Relaxed structures from a DFT study of TiCl4 adsorbed on bare Ge(100), with buckled dimers (p(2×2))

They can include metastable forms and reference structures, such as a clean host or a free molecule. Learned potentials proposed many of the starting structures, and made any amorphous part.

A slab (Cl4Ge56H16Ti), relaxed in r2SCAN+rVV10 with the first 32 atoms held:
77
Lattice="11.3135 0 0 0 11.3135 0 0 0 31" pbc="T T F"
H 3.683 0.842 5.007
H 9.322 0.855 5
H 4.815 1.974 5.007
H 10.459 1.992 5
H 0.855 3.665 5
H 6.498 3.683 5.007
H 1.992 4.802 5
H 7.63 4.815 5.007
H 3.665 6.511 5
H 9.34 6.498 5.007
H 4.802 7.649 5
H 10.472 7.63 5.007
H 0.842 9.34 5.007
H 6.511 9.322 5
H 1.974 10.472 5.007
H 7.649 10.459 5
Ge 2.828 0 5.938
Ge 8.485 0 5.938
Ge 0 2.828 5.938
Ge 5.657 2.828 5.938
Ge 2.828 5.657 5.938
Ge 8.485 5.657 5.938
Ge 0 8.485 5.938
Ge 5.657 8.485 5.938
Ge 1.414 1.414 7.353
Ge 7.071 1.414 7.353
Ge 4.243 4.243 7.353
Ge 9.899 4.243 7.353
Ge 1.414 7.071 7.353
Ge 7.071 7.071 7.353
Ge 4.243 9.899 7.353
Ge 9.899 9.899 7.353
Ge 11.305 0.008 8.757
Ge 8.525 2.784 8.762
Ge 2.79 2.868 8.759
Ge -0.001 5.655 8.767
Ge 5.643 5.66 8.762
Ge 2.868 8.447 8.752
Ge 8.443 8.53 8.764
Ge 5.681 11.299 8.757
Ge 4.219 1.409 10.069
Ge 7.072 4.202 10.092
Ge 9.863 7.094 10.102
Ge 1.41 9.854 10.077
Ge 1.395 4.264 10.25
Ge 4.27 7.067 10.246
Ge 9.928 1.399 10.256
Ge 7.069 9.931 10.273
Ge 2.834 11.281 11.425
Ge 5.628 2.794 11.489
Ge 8.46 5.638 11.474
Ge 11.283 8.497 11.5
Ge 8.524 0.005 11.736
Ge 11.306 2.851 11.711
Ge 2.793 5.712 11.684
Ge 5.662 8.496 11.713
Ge 1.544 1.38 12.944
Ge 4.282 4.249 12.995
Ge 4.074 9.859 13.03
Ge 7.176 1.598 13.074
Ge 9.763 4.251 13.054
Ge 7.256 7.163 13.07
Ge 1.458 7.261 13.072
Ge 9.92 9.782 13.096
Ge 5.091 0.618 13.825
Ge 10.64 6.386 13.841
Ge 6.433 5.025 13.868
Ge 0.683 10.686 14.104
Ge 3.389 2.373 14.291
Ge 8.1 3.299 14.697
Ge 8.957 8.082 14.693
Ge 2.454 8.91 14.731
Cl 0.702 3.596 15.602
Cl 0.122 0.317 16.277
Ti 1.967 1.886 16.406
Cl 3.455 0.144 16.542
Cl 2.543 2.839 18.284

A slab (Cl4Ge56H16Ti), relaxed in r2SCAN+rVV10 with the first 32 atoms held:
77
Lattice="11.3135 0 0 0 11.3135 0 0 0 31" pbc="T T F"
H 3.683 0.842 5.007
H 9.322 0.855 5
H 4.815 1.974 5.007
H 10.459 1.992 5
H 0.855 3.665 5
H 6.498 3.683 5.007
H 1.992 4.802 5
H 7.63 4.815 5.007
H 3.665 6.511 5
H 9.34 6.498 5.007
H 4.802 7.649 5
H 10.472 7.63 5.007
H 0.842 9.34 5.007
H 6.511 9.322 5
H 1.974 10.472 5.007
H 7.649 10.459 5
Ge 2.828 0 5.938
Ge 8.485 0 5.938
Ge 0 2.828 5.938
Ge 5.657 2.828 5.938
Ge 2.828 5.657 5.938
Ge 8.485 5.657 5.938
Ge 0 8.485 5.938
Ge 5.657 8.485 5.938
Ge 1.414 1.414 7.353
Ge 7.071 1.414 7.353
Ge 4.243 4.243 7.353
Ge 9.899 4.243 7.353
Ge 1.414 7.071 7.353
Ge 7.071 7.071 7.353
Ge 4.243 9.899 7.353
Ge 9.899 9.899 7.353
Ge 5.658 0.001 8.767
Ge 11.306 0.008 8.757
Ge 8.53 2.788 8.762
Ge 2.783 2.87 8.763
Ge 0.014 5.633 8.757
Ge 5.654 5.671 8.762
Ge 2.867 8.445 8.753
Ge 8.445 8.524 8.759
Ge 4.22 1.45 10.101
Ge 7.112 4.242 10.091
Ge 9.905 7.095 10.069
Ge 1.46 9.904 10.078
Ge 4.247 7.043 10.246
Ge 9.914 1.384 10.256
Ge 1.382 4.244 10.272
Ge 7.049 9.918 10.25
Ge 0.032 8.48 11.425
Ge 2.817 0.031 11.5
Ge 5.676 2.854 11.473
Ge 8.52 5.686 11.488
Ge 8.462 0.006 11.712
Ge 11.309 2.788 11.735
Ge 2.817 5.651 11.712
Ge 5.602 8.52 11.686
Ge 9.932 9.767 12.946
Ge 7.066 7.031 12.996
Ge 1.453 7.237 13.03
Ge 1.531 1.392 13.096
Ge 7.06 1.549 13.053
Ge 4.149 4.056 13.069
Ge 9.714 4.134 13.072
Ge 4.05 9.854 13.073
Ge 4.926 0.671 13.841
Ge 10.694 6.219 13.821
Ge 6.287 4.88 13.867
Ge 0.626 10.63 14.104
Ge 8.942 7.922 14.296
Ge 3.231 2.356 14.693
Ge 8.013 3.211 14.696
Ge 2.401 8.858 14.732
Cl 7.708 10.608 15.597
Cl 10.989 11.199 16.273
Ti 9.424 9.354 16.407
Cl 11.165 7.867 16.547
Cl 8.477 8.791 18.293

A slab (Cl4Ge56H16Ti), relaxed in r2SCAN+rVV10 with the first 32 atoms held:
77
Lattice="11.3135 0 0 0 11.3135 0 0 0 31" pbc="T T F"
H 3.683 0.842 5.007
H 9.322 0.855 5
H 4.815 1.974 5.007
H 10.459 1.992 5
H 0.855 3.665 5
H 6.498 3.683 5.007
H 1.992 4.802 5
H 7.63 4.815 5.007
H 3.665 6.511 5
H 9.34 6.498 5.007
H 4.802 7.649 5
H 10.472 7.63 5.007
H 0.842 9.34 5.007
H 6.511 9.322 5
H 1.974 10.472 5.007
H 7.649 10.459 5
Ge 2.828 0 5.938
Ge 8.485 0 5.938
Ge 0 2.828 5.938
Ge 5.657 2.828 5.938
Ge 2.828 5.657 5.938
Ge 8.485 5.657 5.938
Ge 0 8.485 5.938
Ge 5.657 8.485 5.938
Ge 1.414 1.414 7.353
Ge 7.071 1.414 7.353
Ge 4.243 4.243 7.353
Ge 9.899 4.243 7.353
Ge 1.414 7.071 7.353
Ge 7.071 7.071 7.353
Ge 4.243 9.899 7.353
Ge 9.899 9.899 7.353
Ge 11.306 0.01 8.756
Ge 8.526 2.789 8.754
Ge 2.784 2.873 8.768
Ge 0.013 5.643 8.764
Ge 5.647 5.664 8.757
Ge 2.869 8.444 8.752
Ge 8.45 8.519 8.765
Ge 5.659 11.31 8.766
Ge 4.216 1.44 10.103
Ge 7.088 4.22 10.077
Ge 9.888 7.084 10.095
Ge 1.441 9.885 10.073
Ge 9.926 1.406 10.247
Ge 4.252 7.043 10.247
Ge 1.393 4.261 10.279
Ge 7.052 9.918 10.253
Ge 5.67 2.829 11.486
Ge 8.509 5.613 11.459
Ge 0.046 8.467 11.452
Ge 2.827 11.301 11.488
Ge 8.472 0.031 11.691
Ge 11.307 2.817 11.735
Ge 2.835 5.663 11.732
Ge 5.625 8.5 11.691
Ge 7.118 7.014 12.972
Ge 9.943 9.836 12.965
Ge 1.567 1.442 13.079
Ge 7.108 1.564 13.083
Ge 4.199 4.078 13.075
Ge 9.729 4.188 13.067
Ge 1.464 7.244 13.06
Ge 4.088 9.857 13.083
Ge 4.97 0.681 13.855
Ge 6.344 4.89 13.89
Ge 0.746 10.612 13.9
Ge 10.764 6.207 14.009
Ge 9.018 7.936 14.198
Ge 3.272 2.375 14.688
Ge 8.076 3.235 14.723
Ge 2.417 8.887 14.728
Cl 10.786 6.221 16.338
Cl 7.568 9.825 16.422
Ti 9.087 8.247 16.773
Cl 10.834 9.437 17.407
Cl 7.983 6.839 18.049

A slab (Cl4Ge56H16Ti), relaxed in r2SCAN+rVV10 with the first 32 atoms held:
77
Lattice="11.3135 0 0 0 11.3135 0 0 0 31" pbc="T T F"
H 3.683 0.842 5.007
H 9.322 0.855 5
H 4.815 1.974 5.007
H 10.459 1.992 5
H 0.855 3.665 5
H 6.498 3.683 5.007
H 1.992 4.802 5
H 7.63 4.815 5.007
H 3.665 6.511 5
H 9.34 6.498 5.007
H 4.802 7.649 5
H 10.472 7.63 5.007
H 0.842 9.34 5.007
H 6.511 9.322 5
H 1.974 10.472 5.007
H 7.649 10.459 5
Ge 2.828 0 5.938
Ge 8.485 0 5.938
Ge 0 2.828 5.938
Ge 5.657 2.828 5.938
Ge 2.828 5.657 5.938
Ge 8.485 5.657 5.938
Ge 0 8.485 5.938
Ge 5.657 8.485 5.938
Ge 1.414 1.414 7.353
Ge 7.071 1.414 7.353
Ge 4.243 4.243 7.353
Ge 9.899 4.243 7.353
Ge 1.414 7.071 7.353
Ge 7.071 7.071 7.353
Ge 4.243 9.899 7.353
Ge 9.899 9.899 7.353
Ge 0.037 5.635 8.748
Ge 5.653 0.01 8.768
Ge 11.299 0.008 8.761
Ge 8.526 2.779 8.755
Ge 2.793 2.868 8.769
Ge 5.648 5.665 8.765
Ge 2.861 8.442 8.758
Ge 8.441 8.531 8.756
Ge 9.908 7.084 10.035
Ge 4.226 1.456 10.125
Ge 7.077 4.191 10.079
Ge 1.433 9.884 10.085
Ge 7.044 9.933 10.249
Ge 9.918 1.396 10.261
Ge 1.41 4.263 10.277
Ge 4.241 7.047 10.256
Ge 8.524 5.645 11.375
Ge 5.63 2.872 11.538
Ge 11.287 8.489 11.456
Ge 2.82 11.306 11.485
Ge 8.444 0.039 11.716
Ge 0.003 2.826 11.72
Ge 5.62 8.514 11.679
Ge 2.844 5.649 11.76
Ge 7.149 6.994 12.837
Ge 9.705 4.181 13.029
Ge 9.88 9.818 13.021
Ge 1.565 1.453 13.076
Ge 7.1 1.602 13.101
Ge 1.455 7.261 13.053
Ge 4.087 9.883 13.073
Ge 4.246 4.133 13.158
Ge 10.691 6.252 13.824
Ge 4.968 0.705 13.869
Ge 0.706 10.63 13.894
Ge 6.338 5.093 14.129
Ge 8.892 7.939 14.282
Ge 3.264 2.386 14.707
Ge 8.072 3.279 14.737
Ge 2.403 8.923 14.706
Cl 6.216 6.313 16.128
Cl 5.919 9.654 16.349
Ti 7.777 8.47 16.599
Cl 9.242 10.124 16.728
Cl 8.308 7.369 18.417
